Relaxed surfaces of GaO (I4/mmm)

Miller indices refer to the conventional cell with roughly a = 3.6 Å, c = 8.5 Å. A slab's termination, or an adsorbate's site, needn't be the most stable one. Unless it was free, the lattice is the bulk crystal's, which may come from another functional.

A (101) slab (10 Ga and 10 O atoms), relaxed in r2SCAN:
20
Lattice="3.6238 0 0 -1.8119 4.5243 0 0 0 28.8821" pbc="T T F"
O 0 1.34 7.026
Ga 1.812 2.014 7.456
Ga 1.812 4.313 8.217
O 1.812 0.494 8.649
O 1.812 4.252 10.28
Ga 1.812 0.503 10.655
Ga 1.812 2.739 11.599
O 0 3.519 11.952
O 1.812 2.797 13.61
Ga 0 3.58 13.958
Ga 1.812 1.285 14.924
O 0 2.068 15.272
O 1.812 1.347 16.93
Ga 0 2.126 17.283
Ga 0 4.363 18.227
O 0 0.613 18.603
O 0 4.372 20.233
Ga 0 0.552 20.665
Ga 0 2.852 21.426
O 1.812 3.525 21.856

A (100) slab (14 Ga and 14 O atoms), relaxed in r2SCAN:
28
Lattice="3.6238 0 0 0 8.2912 0 0 0 24.8113" pbc="T T F"
O 1.812 1.969 6.964
O 1.812 6.322 6.964
Ga 0 1.214 7.087
Ga 0 7.077 7.087
Ga 1.812 2.93 8.716
Ga 1.812 5.361 8.716
O 0 2.089 8.796
O 0 6.202 8.796
Ga 0 1.221 10.607
O 1.812 2.082 10.585
O 1.812 6.209 10.585
Ga 0 7.07 10.607
O 0 2.074 12.406
Ga 1.812 2.935 12.406
Ga 1.812 5.357 12.406
O 0 6.217 12.406
Ga 0 1.221 14.204
O 1.812 2.082 14.226
O 1.812 6.209 14.226
Ga 0 7.07 14.204
O 0 2.089 16.015
O 0 6.202 16.015
Ga 1.812 2.93 16.095
Ga 1.812 5.361 16.095
Ga 0 1.214 17.724
Ga 0 7.077 17.724
O 1.812 1.969 17.847
O 1.812 6.322 17.847

A (213) slab (16 Ga and 16 O atoms), relaxed in r2SCAN:
32
Lattice="4.8736 0 0 1.3472 7.9902 0 0 0 24.9544" pbc="T T F"
O 1.179 5.18 7.267
Ga 2.518 6.453 7.308
O 1.308 7.724 7.827
Ga 4.756 6.482 8.136
Ga 1.116 3.813 8.635
O 4.627 2.504 8.717
O 4.617 4.976 9.387
Ga 4.764 0.783 9.549
Ga 3.256 3.453 9.721
O 4.637 7.505 9.822
Ga 1.884 0.489 10.929
O 3.233 1.868 10.868
Ga 4.748 5.829 11.145
O 3.379 4.365 11.502
O 3.407 6.888 12.035
Ga 1.956 5.479 12.315
Ga 3.234 2.685 12.639
O 1.783 1.276 12.919
O 1.811 3.799 13.452
Ga 0.442 2.335 13.809
Ga 3.307 7.675 14.025
O 1.957 6.296 14.086
O 0.553 0.659 15.133
Ga 1.934 4.711 15.233
Ga 5.3 7.381 15.406
O 0.574 3.188 15.567
O 5.437 5.66 16.238
Ga 4.074 4.351 16.319
Ga 0.434 1.682 16.818
O 3.882 0.44 17.128
Ga 2.673 1.711 17.646
O 4.012 2.984 17.687
